Relaxed surfaces of BaGa2As2 (P21/c)

Miller indices refer to the conventional cell with roughly a = 7.5 Å, b = 9.9 Å, c = 7.7 Å, beta = 115.4°. A slab's termination, or an adsorbate's site, needn't be the most stable one. Unless it was free, the lattice is the bulk crystal's, which may come from another functional.

A (121) slab (32 As, 16 Ba and 32 Ga atoms), relaxed in r2SCAN:
80
Lattice="12.8349 0 0 -0.1215 12.8632 0 0 0 26.9574" pbc="T T F"
As 7.424 11.003 8.368
Ga 7.416 0.527 8.475
As 5.229 1.544 8.457
Ba 1.839 1.734 8.484
As 8.331 4.373 8.452
Ga 1.849 7.283 8.455
Ga 9.809 10.718 8.523
Ga 5.948 3.841 8.583
Ba 11.479 5.321 8.601
As 4.201 7.915 8.672
As 1.872 4.9 8.783
As 0.997 11.319 8.804
Ba 7.494 7.706 8.933
As 10.618 8.487 8.852
Ga 0.171 8.967 8.982
As 11.539 1.918 9.135
Ga 11.55 12.287 9.198
Ga 9.079 2.129 9.363
Ga 4.226 5.485 9.374
Ba 4.309 11.126 9.377
Ga 8.39 4.796 10.961
Ga 3.581 8.15 11.146
Ga 0.978 10.914 11.317
As 1.081 8.378 11.427
Ga 12.247 1.423 11.517
As 11.513 11.825 11.744
Ba 8.186 12.03 11.684
As 1.905 1.726 11.751
Ba 5.029 2.579 11.783
As 10.706 5.325 11.795
As 8.368 2.439 11.866
As 4.376 5.887 11.926
As 7.434 8.793 12.001
Ba 1.182 5.031 12.109
Ga 6.837 6.313 12.159
Ba 10.803 8.581 12.31
As 5.01 12.182 12.44
Ga 5.111 9.63 12.475
Ga 10.69 2.963 12.689
Ga 2.51 12.35 12.683
Ga 2.024 2.162 14.269
Ga 10.082 5.638 14.274
As 7.582 5.807 14.517
Ga 7.481 8.359 14.482
Ba 1.789 9.407 14.647
Ba 11.532 0.094 14.848
Ga 5.755 11.676 14.798
As 5.157 9.195 14.957
As 8.216 12.101 15.032
As 4.345 2.686 15.091
Ba 7.684 2.546 15.174
As 10.809 3.4 15.206
As 1.078 6.164 15.213
As 1.885 12.664 15.163
Ba 4.406 5.958 15.274
Ga 0.466 3.702 15.44
As 11.511 9.61 15.53
Ga 11.614 7.075 15.64
Ga 9.011 9.839 15.812
Ga 4.324 0.329 15.997
Ga 3.634 2.996 17.594
Ba 8.283 6.863 17.581
Ga 8.366 12.504 17.584
As 1.175 3.207 17.823
Ga 1.042 5.702 17.76
Ga 12.421 9.021 17.975
Ba 5.098 10.282 18.024
As 1.974 9.502 18.105
As 10.842 0.226 18.174
As 11.595 6.669 18.153
As 8.391 10.074 18.285
Ga 6.766 1.284 18.374
Ga 2.783 7.27 18.435
Ba 1.113 12.667 18.356
As 4.382 0.753 18.505
Ba 10.874 3.391 18.474
As 7.484 3.582 18.5
Ga 5.297 4.598 18.482
Ga 10.743 10.706 18.502
As 5.168 6.985 18.589

A (10-1) slab (16 As, 8 Ba and 16 Ga atoms), relaxed in r2SCAN:
40
Lattice="8.1204 0 0 0 9.9768 0 0 0 27.6183" pbc="T T F"
As 4.885 5.948 8.52
As 1.034 6.731 8.541
Ga 3.269 7.748 8.481
Ba 6.568 8.908 8.729
Ga 2.74 4.942 8.873
As 4.915 1.759 9.313
Ba 7.462 3.883 9.347
Ga 3.24 0.004 9.445
As 0.996 1.056 9.354
Ga 2.76 2.763 10.047
Ga 1.165 7.066 11.076
Ga 0.72 0.155 11.686
As 2.893 8.863 11.742
As 7.175 8.192 11.827
Ba 4.557 6.068 11.978
Ba 5.418 1.034 12.5
As 2.774 3.206 12.529
Ga 1.122 5.122 12.647
As 7.051 3.89 12.652
Ga 0.649 2.082 13.284
Ga 7.279 7.895 14.334
Ga 6.806 4.855 14.972
As 0.878 6.086 14.966
As 5.154 6.771 15.089
Ba 2.51 8.943 15.118
Ba 3.372 3.909 15.64
As 0.753 1.785 15.791
As 5.035 1.113 15.876
Ga 7.208 9.821 15.932
Ga 6.763 2.91 16.542
Ga 5.168 7.214 17.571
Ga 4.688 9.973 18.174
Ba 0.467 6.094 18.272
As 3.014 8.217 18.306
As 6.933 8.92 18.264
Ga 5.189 5.034 18.746
Ba 1.361 1.069 18.889
Ga 4.659 2.229 19.137
As 6.894 3.246 19.077
As 3.043 4.028 19.099

A (100) slab (16 As, 8 Ba and 16 Ga atoms), relaxed in r2SCAN:
40
Lattice="7.6452 0 0 0 9.9768 0 0 0 28.3015" pbc="T T F"
Ba 4.966 0.721 8.421
Ba 1.143 4.268 8.421
As 2.924 6.805 8.886
As 6.746 8.16 8.886
As 1.957 1.229 9.312
As 5.779 3.759 9.312
Ga 7.624 0.081 10.331
Ga 3.801 4.907 10.331
Ga 0.856 7.102 10.308
Ga 4.679 7.863 10.308
Ga 6.267 2.072 11.173
Ga 2.445 2.916 11.173
Ga 7.036 5.135 11.152
Ga 3.213 9.83 11.152
As 5.004 6.149 12.168
As 1.181 8.816 12.168
As 4.179 1.775 12.562
As 0.357 3.214 12.562
Ba 1.968 5.971 13.559
Ba 5.791 8.994 13.559
Ba 1.854 0.982 14.743
Ba 5.677 4.006 14.743
As 7.288 6.763 15.74
As 3.466 8.202 15.74
As 6.464 1.16 16.133
As 2.641 3.828 16.133
Ga 4.432 0.147 17.15
Ga 0.609 4.842 17.15
Ga 5.2 7.06 17.129
Ga 1.378 7.905 17.129
Ga 2.966 2.114 17.994
Ga 6.789 2.874 17.994
Ga 3.844 5.07 17.971
Ga 0.022 9.895 17.971
As 1.866 6.217 18.989
As 5.689 8.748 18.989
As 0.899 1.816 19.416
As 4.721 3.172 19.416
Ba 6.502 5.709 19.88
Ba 2.68 9.256 19.88

A (120) slab (24 As, 12 Ba and 24 Ga atoms), relaxed in r2SCAN:
60
Lattice="7.6452 0 0 -1.184 16.8922 0 0 0 28.0706" pbc="T T F"
As 5.89 0.29 8.149
Ga 4.715 14.775 8.241
As 2.919 13.224 8.278
Ba 5.207 3.484 8.819
Ga 1.371 14.983 8.778
Ba 0.614 11.081 9.239
Ga 3.757 0.112 9.522
As -0.865 14.158 9.491
Ga 6.65 7.728 9.882
As 4.415 6.299 10.004
As 5.301 10.046 10.097
As 2.777 2.278 10.324
Ga 5.862 16.501 10.303
Ga 3.484 8.459 10.378
Ba 1.413 5.507 10.916
Ga 0.783 1.317 11.468
Ba 4.438 12.864 11.535
As 6.707 3.147 11.591
As 3.754 16.219 11.671
Ga 1.757 9.132 12.049
Ga 4.578 1.825 12.062
As 1.432 11.646 12.268
Ga 5.716 9.603 12.539
Ba 0.746 15.006 12.507
As -0.209 7.81 12.624
Ba 5.114 5.661 13.241
As 3.639 8.704 13.707
Ga -0.646 11.421 13.688
As 1.177 0.933 13.984
Ga -0.01 3.155 13.965
Ga 3.241 2.345 14.106
As 2.053 4.567 14.087
Ga 2.693 10.971 14.383
As 6.052 13.688 14.364
Ba 4.577 16.731 14.83
As 2.256 14.583 15.446
Ga 3.976 12.789 15.531
Ba 1.3 7.386 15.563
As 0.615 10.746 15.802
Ga 6.298 3.675 16.009
Ga 0.289 13.26 16.022
As 5.938 6.173 16.4
As 4.169 2.353 16.479
Ba 5.254 9.528 16.535
Ga 2.447 4.183 16.602
Ba 0.633 16.886 17.155
As 0.454 3.222 17.747
Ga 6.207 13.934 17.692
Ga 3.83 5.891 17.768
As 4.391 12.346 17.974
As 5.277 16.093 18.067
Ga 3.042 14.664 18.189
Ga 7.119 5.388 18.548
As 2.911 8.234 18.579
Ba 1.433 11.311 18.831
Ba 5.668 2.016 19.252
Ga 0.675 7.41 19.293
Ga 4.977 7.617 19.829
As 6.773 9.168 19.793
As 4.986 5.21 19.922

A (011) slab (16 As, 8 Ba and 16 Ga atoms), relaxed in r2SCAN:
40
Lattice="7.5425 0 0 -3.2746 12.1352 0 0 0 26.2454" pbc="T T F"
As 2.422 7.101 7.963
As 6.754 1.258 8.105
Ba 1.335 3.984 8.542
Ga 2.161 11.5 8.627
As 5.879 5.143 8.948
Ga 3.003 9.155 8.93
Ga 5.243 2.848 9.038
Ba -0.479 8.157 9.355
As -0.085 11.665 9.547
Ga 3.824 6.251 9.848
Ga 3.66 1.779 10.649
As 4.281 8.527 10.981
Ba -2.905 11.899 11.027
As 1.603 2.844 11.6
Ga 2.543 5.233 11.73
Ga 0.793 11.007 11.839
Ba 6.169 4.134 12.233
As 0.665 6.837 12.187
Ga 2.09 8.931 12.185
As 5.208 1.015 12.577
As -0.94 11.12 13.669
Ba -1.901 8.001 14.013
Ga 2.178 3.204 14.061
As 3.603 5.299 14.059
Ga 3.475 1.128 14.406
Ga 1.725 6.902 14.515
As 2.665 9.291 14.646
Ba 7.173 0.236 15.218
As -0.013 3.608 15.264
Ga 0.608 10.356 15.597
Ga 0.444 5.884 16.397
As 4.353 0.47 16.698
Ba 4.747 3.978 16.89
Ga -0.975 9.287 17.207
Ga 1.264 2.98 17.315
As -1.611 6.992 17.297
Ga 2.107 0.635 17.618
Ba 2.933 8.152 17.703
As -2.487 10.877 18.14
As 1.846 5.034 18.283

A (11-1) slab (16 As, 8 Ba and 16 Ga atoms), relaxed in r2SCAN:
40
Lattice="8.1204 0 0 -3.9642 11.8621 0 0 0 25.5843" pbc="T T F"
As 6.961 3.163 8.073
Ba 2.78 10.942 8.154
As 3.068 3.749 8.442
Ga 4.863 2.15 8.635
Ga -0.681 10.576 8.663
Ga 5.297 4.765 8.948
Ba 0.598 5.925 8.996
Ga 5.397 7.121 9.48
As -2.809 11.716 9.765
As 3.211 8.1 9.992
As 4.936 0.391 10.273
As -0.961 8.486 10.457
Ga 2.854 3.48 10.95
Ga -3.107 9.673 11.113
Ga 2.759 0.954 11.323
Ba -0.514 2.295 11.3
As 5.008 4.637 11.593
As 1.143 5.087 12.008
Ga 3.244 6.453 12.019
Ba 1.556 9.843 12.326
Ba -1.556 6.939 13.258
Ga -3.244 10.329 13.566
As -1.143 11.695 13.577
As 7.077 0.283 13.991
Ba 4.478 2.625 14.284
Ga 1.205 3.966 14.262
Ga 3.107 7.11 14.471
Ga 1.11 1.44 14.634
As 0.961 8.297 15.127
As -0.971 4.529 15.311
As 4.91 8.682 15.593
As 2.809 5.066 15.82
Ga 2.723 9.661 16.105
Ga 6.787 0.155 16.636
Ba -0.598 10.857 16.588
Ga -0.899 2.77 16.95
Ga 0.681 6.206 16.921
As 0.896 1.171 17.142
Ba 5.34 5.84 17.43
As 5.124 1.757 17.511

A (21-2) slab (32 As, 16 Ba and 32 Ga atoms), relaxed in r2SCAN:
80
Lattice="8.1204 0 0 -3.9642 20.9599 0 0 0 27.2348" pbc="T T F"
As 0.826 0.438 8.212
As 4.683 1.245 8.236
Ga -0.899 20.491 8.16
Ba 1.783 10.846 8.636
Ba 7.29 3.181 8.928
Ga 5.059 11.354 8.914
As -0.879 12.74 8.862
Ga 2.566 4.389 8.991
As 4.736 5.427 8.985
As 3.279 13.523 8.958
Ba 0.748 15.664 8.956
Ga -2.689 16.803 9.086
As 0.9 6.242 9.212
Ga 2.561 1.939 9.341
Ga -2.593 14.347 9.447
Ga 3.152 7.191 9.508
As 3.281 17.873 9.458
As -0.96 18.547 9.685
Ba 6.379 8.168 10.034
Ga -3.229 19.743 10.076
Ba 1.579 20.403 10.892
Ga 3.157 8.855 11.353
Ga 2.876 13.711 11.437
As 0.907 9.891 11.537
As 4.854 10.609 11.602
Ga 1.081 5.653 11.72
Ga 3.339 16.82 11.741
As 2.781 1.548 11.815
As 5.059 14.893 11.915
As 7.069 2.077 12.143
Ba -0.589 12.705 12.149
Ga 0.716 0.171 12.183
As 1.211 15.551 12.155
Ba 4.54 4.388 12.264
Ga 1.103 3.287 12.562
Ga 2.708 11.48 12.602
As -1.02 6.492 12.783
Ba -1.435 17.571 12.865
As 2.828 7.064 13.058
Ga 0.657 8.285 13.436
Ga 3.307 18.244 13.799
As 1.136 19.465 14.177
Ba 5.399 8.958 14.37
As -3.136 20.036 14.452
Ga 1.256 15.049 14.633
Ga 6.826 2.282 14.673
Ba 3.389 1.18 14.971
As 0.86 3.492 15.092
Ga -0.908 5.398 15.051
As 2.754 10.978 15.08
Ba 4.553 13.824 15.086
As -1.095 11.636 15.32
As 5.148 4.021 15.42
Ga 0.625 9.709 15.494
Ga 2.883 20.876 15.515
As -0.889 15.92 15.633
As 3.057 16.638 15.698
Ga 1.089 12.818 15.798
Ga 0.807 17.673 15.882
Ba 2.385 6.126 16.342
Ga -0.927 6.786 17.159
Ba -2.415 18.361 17.201
As 4.924 7.982 17.55
Ga 0.812 19.338 17.727
As 0.683 8.656 17.777
Ga -1.563 12.182 17.787
Ga 5.367 3.63 17.893
As 3.064 20.287 18.022
Ga -1.467 9.726 18.149
As 3.192 0.142 18.25
Ga 5.363 1.18 18.243
Ba 0.638 2.388 18.307
Ba 3.216 10.865 18.278
As 0.685 13.006 18.277
Ga -1.095 15.175 18.321
As 4.843 13.789 18.373
Ba 2.182 15.683 18.599
As 3.245 4.323 18.998
As 7.103 5.131 19.023
Ga 4.863 6.038 19.075

A (32-3) slab (48 As, 24 Ba and 48 Ga atoms), relaxed in r2SCAN:
120
Lattice="8.1204 0 0 0.192 32.5656 0 0 0 27.8522" pbc="T T F"
As 3.067 24.102 8.087
Ga 3.23 31.899 8.172
As 0.802 0.241 8.309
As 4.661 1.027 8.419
As 7.31 24.718 8.383
Ba 4.843 26.943 8.552
Ga 1.374 28.238 8.723
Ga 0.986 23.157 8.811
Ga 1.414 25.804 8.752
Ba 2.839 19.928 8.922
As 7.339 29.212 9.227
Ba 7.264 2.903 9.299
Ga 2.535 4.102 9.475
Ga 7.515 19.689 9.494
As 3.147 29.812 9.508
Ga 2.539 1.626 9.576
As 4.7 5.141 9.587
Ba 1.712 10.596 9.774
As 0.859 5.918 9.87
Ga 0.873 31.001 10.018
Ga 4.99 11.069 10.081
As 7.174 12.442 10.213
Ga 3.105 6.847 10.268
As 5.389 21.042 10.308
As 3.2 13.224 10.353
Ba 0.658 15.354 10.588
As 1.036 21.677 10.713
Ba 6.336 7.775 10.891
Ga 5.447 13.997 10.899
Ga 5.479 16.458 10.915
Ga 7.101 24.815 10.899
Ba 5.69 31.573 10.922
As 3.287 17.536 11.246
As 1.146 26.051 11.338
Ba 3.743 23.704 11.367
Ga 7.504 27.928 11.392
As 7.182 18.059 11.677
Ga 6.981 22.398 11.688
As 5.404 26.583 11.694
As 2.763 0.996 12.001
Ga 5.032 19.312 12.037
Ga 1.059 5.095 12.304
Ga 3.097 8.345 12.253
Ga 0.89 32.162 12.252
As 7.053 1.497 12.398
As 0.844 9.353 12.568
Ba 2.751 28.536 12.602
Ba 4.524 3.782 12.736
As 4.794 10.062 12.663
Ga 2.791 13.199 12.841
Ga 1.092 2.659 12.915
Ba 1.58 19.704 13.201
As 4.965 14.344 13.439
As 7.086 5.823 13.455
Ba 7.442 12.112 13.495
Ga 3.233 16.267 13.523
Ga 7.475 29.138 13.572
Ga 2.656 10.845 13.748
As 1.11 14.948 13.729
As 2.815 6.37 13.753
As 7.011 21.729 14.123
Ga 5.465 25.833 14.104
As 5.305 30.307 14.099
Ga 0.646 7.54 14.281
Ga 4.888 20.41 14.329
As 3.156 22.334 14.413
Ba 0.678 24.566 14.358
As 1.034 30.855 14.397
Ba 6.54 16.973 14.651
Ga 6.836 1.453 14.937
Ga 5.329 23.479 15.011
Ba 3.404 0.33 15.116
Ba 5.37 8.142 15.25
As 3.327 26.615 15.189
As 7.277 27.325 15.284
As 0.876 2.615 15.454
Ga 7.062 31.582 15.548
Ga 7.231 4.515 15.6
Ga 5.024 28.333 15.599
Ga 3.088 17.366 15.815
As 5.166 3.115 15.851
As 2.716 10.095 16.158
Ga 1.14 14.28 16.164
As 0.939 18.619 16.175
Ga 0.616 8.749 16.46
As 6.975 10.626 16.514
Ba 4.377 12.973 16.486
As 4.834 19.142 16.606
Ba 2.43 5.105 16.93
Ga 2.641 20.22 16.938
Ga 1.019 11.862 16.953
Ga 2.673 22.681 16.953
Ba 1.785 28.903 16.961
As 7.085 15 17.139
Ba 7.463 21.323 17.265
As 2.731 15.635 17.544
As 4.92 23.454 17.499
As 0.947 24.235 17.639
Ga 5.015 29.831 17.585
Ga 7.247 5.677 17.834
Ga 3.13 25.608 17.771
As 7.262 30.76 17.982
Ba 6.408 26.082 18.078
Ga 5.39 2.486 18.276
As 4.973 6.865 18.344
As 3.42 31.537 18.265
Ga 5.393 0.01 18.378
Ga 0.605 16.989 18.358
Ba 0.664 1.209 18.553
As 0.781 7.466 18.625
Ba 5.282 16.75 18.93
Ga 7.135 13.521 19.041
Ga 6.747 8.439 19.129
Ga 6.706 10.873 19.1
Ba 3.277 9.734 19.301
As 3.267 3.085 19.433
As 7.126 3.871 19.543
As 0.811 11.96 19.47
Ga 4.89 4.778 19.68
As 5.053 12.576 19.766

A (12-1) slab (24 As, 12 Ba and 24 Ga atoms), relaxed in r2SCAN with the first 25 atoms held:
60
Lattice="8.1204 0 0 0.192 16.2553 0 0 0 29.0532" pbc="T T F"
As 7.094 0.94 12.314
As 3.005 8.006 12.27
As 5.182 4.126 12.596
As 1.343 13.315 12.64
As 7.26 8.384 12.846
As 0.927 4.591 13.104
Ga 3.49 14.561 13.072
Ga 4.895 1.722 13.277
Ga 1.339 9.124 13.841
Ba 4.738 10.297 14.058
Ga 6.9 4.702 14.418
Ga 1.412 11.554 14.431
Ba 6.817 14.613 14.381
Ba 1.496 1.643 14.467
Ba 3.574 5.958 14.791
Ga 6.973 7.131 15.008
Ga 3.417 14.533 15.572
As 7.385 11.664 15.744
Ga 4.822 1.694 15.777
As 1.052 7.871 16.002
As 6.97 2.94 16.208
As 3.13 12.13 16.252
As 1.218 15.315 16.534
As 5.307 8.249 16.579
As 3.104 3.318 16.784
Ga 5.093 11.717 8.341
As 7.161 12.942 8.28
As 3.314 13.373 8.77
As 5.051 9.425 9.003
Ga 5.513 14.096 9.642
Ba 0.756 15.149 10.061
Ba 2.516 3.682 10.746
Ba 5.715 6.798 10.698
Ga 3.399 9.809 10.661
Ba 7.774 10.947 10.834
Ga 5.583 16.152 10.913
Ga 3.055 12.269 10.997
Ga 7.361 3.437 11.253
Ga 0.836 6.722 11.454
As 3.168 0.547 11.741
As 5.235 13.01 12.056
Ga 7.449 9.512 16.889
As 5.151 15.721 17.07
Ga 0.974 12.839 17.6
Ga 5.277 4.042 17.834
Ga 2.752 0.101 17.923
Ba 0.507 5.256 18.085
Ba 2.577 9.607 18.338
Ba 5.768 12.612 18.273
Ga 5.368 6.486 18.405
Ba 7.579 1.091 18.793
Ga 2.844 2.169 19.162
Ga 6.911 9.372 19.317
As 3.188 6.705 19.729
As 5.064 2.862 20.049
As 7.049 7.12 20.302
As 5.045 10.432 20.49
As 1.209 3.238 20.606
Ga 3.275 4.434 20.588
Ga 4.902 8.072 20.781

A (20-1) slab (24 As, 12 Ba and 24 Ga atoms), relaxed in r2SCAN:
60
Lattice="9.9768 0 0 0 13.8525 0 0 0 27.9507" pbc="T T F"
As 6.747 0.051 7.942
Ba 4.128 1.77 8.377
As 1.194 0.523 8.7
Ga 7.808 11.948 8.941
Ga 5.015 12.525 9.085
As 6.035 10.47 9.723
Ga 0.086 12.414 9.732
As 8.182 3.34 9.828
Ga 7.081 1.158 10.236
Ga 2.816 13.074 10.157
Ba 0.787 5.004 10.287
As 1.778 10.853 10.538
Ga 0.108 1.776 10.568
As 3.798 3.981 10.621
Ba 8.884 9.243 10.781
Ga 5.134 2.008 11.65
As 8.816 13.73 11.631
As 6.797 6.737 11.735
Ba 4.007 8.648 11.667
Ga 2.089 2.589 11.99
Ga 7.847 4.472 12.067
As 3.261 0.425 12.35
Ga 4.845 5.286 12.499
As 1.107 7.286 12.506
Ba 6.033 12.406 12.621
As 6.101 3.339 13.529
Ga 9.801 5.293 13.521
Ba 1.022 11.957 13.569
As 8.184 10.039 13.764
Ga 2.912 6.075 13.936
Ga 7.065 7.778 14.014
As 1.793 3.813 14.187
Ba 8.955 1.895 14.382
Ga 0.176 8.559 14.429
As 3.876 10.513 14.421
Ba 3.944 1.446 15.33
As 8.869 6.567 15.445
Ga 5.132 8.566 15.452
As 6.716 13.427 15.601
Ga 2.13 9.381 15.884
Ga 7.888 11.264 15.96
As 3.18 7.115 16.216
As 1.161 0.123 16.319
Ba 5.97 5.205 16.284
Ga 4.843 11.844 16.301
Ba 1.093 4.61 17.17
As 6.178 9.871 17.329
As 8.199 3 17.412
Ga 9.869 12.077 17.383
Ba 9.19 8.848 17.664
Ga 2.896 12.695 17.714
Ga 7.16 0.778 17.794
As 1.795 10.512 18.123
Ga 9.891 1.439 18.219
As 3.942 3.383 18.228
Ga 4.962 1.327 18.866
Ga 2.169 1.905 19.01
As 8.782 13.329 19.251
Ba 5.849 12.083 19.574
As 3.23 13.802 20.009

A (21-1) slab (24 As, 12 Ba and 24 Ga atoms), relaxed in r2SCAN:
60
Lattice="12.5692 0 0 5.2338 11.7509 0 0 0 26.3782" pbc="T T F"
As 6.482 0.73 7.782
As 2.209 1.911 8.637
As 10.686 2.88 8.733
Ga 6.98 11.076 8.815
Ga 10.856 10.6 9.011
Ga 13.514 11.261 8.954
Ga 10.475 0.521 9.279
Ba 4.063 4.342 9.337
As 12.606 8.947 9.307
Ba 11.884 5.678 9.894
Ba 7.919 7.84 9.857
Ga 6.242 1.939 9.974
Ga 12.786 2.293 10.042
As 7.176 4.485 9.984
Ga 3.742 1.398 10.559
Ba 15.696 9.023 10.56
Ga 9.148 3.115 10.702
As 9.158 10.692 10.691
As 17.595 11.64 10.717
As 8.054 0.868 11.338
As 14.665 5.902 11.422
Ga 13.443 3.642 12.088
Ga 6.152 5.157 12.19
As 10.04 6.972 12.216
As 5.827 7.659 12.238
Ba 11.809 9.745 12.585
Ga 9.808 4.492 12.727
As 2.826 2.259 12.78
Ga 3.758 4.619 12.858
Ba 10.685 1.08 13.216
Ba 7.118 10.671 13.163
Ga 14.046 7.132 13.521
As 14.977 9.492 13.598
Ga 7.995 7.259 13.652
Ba 5.994 2.006 13.794
As 11.976 4.092 14.14
As 7.763 4.779 14.162
Ga 11.651 6.593 14.188
Ga 4.36 8.109 14.29
As 3.138 5.849 14.956
As 9.749 10.883 15.04
As 0.209 0.111 15.662
As 8.645 1.059 15.688
Ga 8.655 8.636 15.676
Ba 2.107 2.728 15.819
Ga 14.061 10.353 15.819
Ga 5.017 9.457 16.336
As 10.627 7.266 16.394
Ga 11.561 9.811 16.404
Ba 9.884 3.911 16.522
Ba 5.919 6.073 16.485
Ba 13.74 7.409 17.041
As 5.197 2.804 17.071
Ga 7.328 11.23 17.099
Ga 4.289 0.49 17.424
Ga 6.947 1.151 17.368
Ga 10.823 0.675 17.564
As 7.117 8.871 17.646
As 15.594 9.84 17.741
As 11.321 11.021 18.596
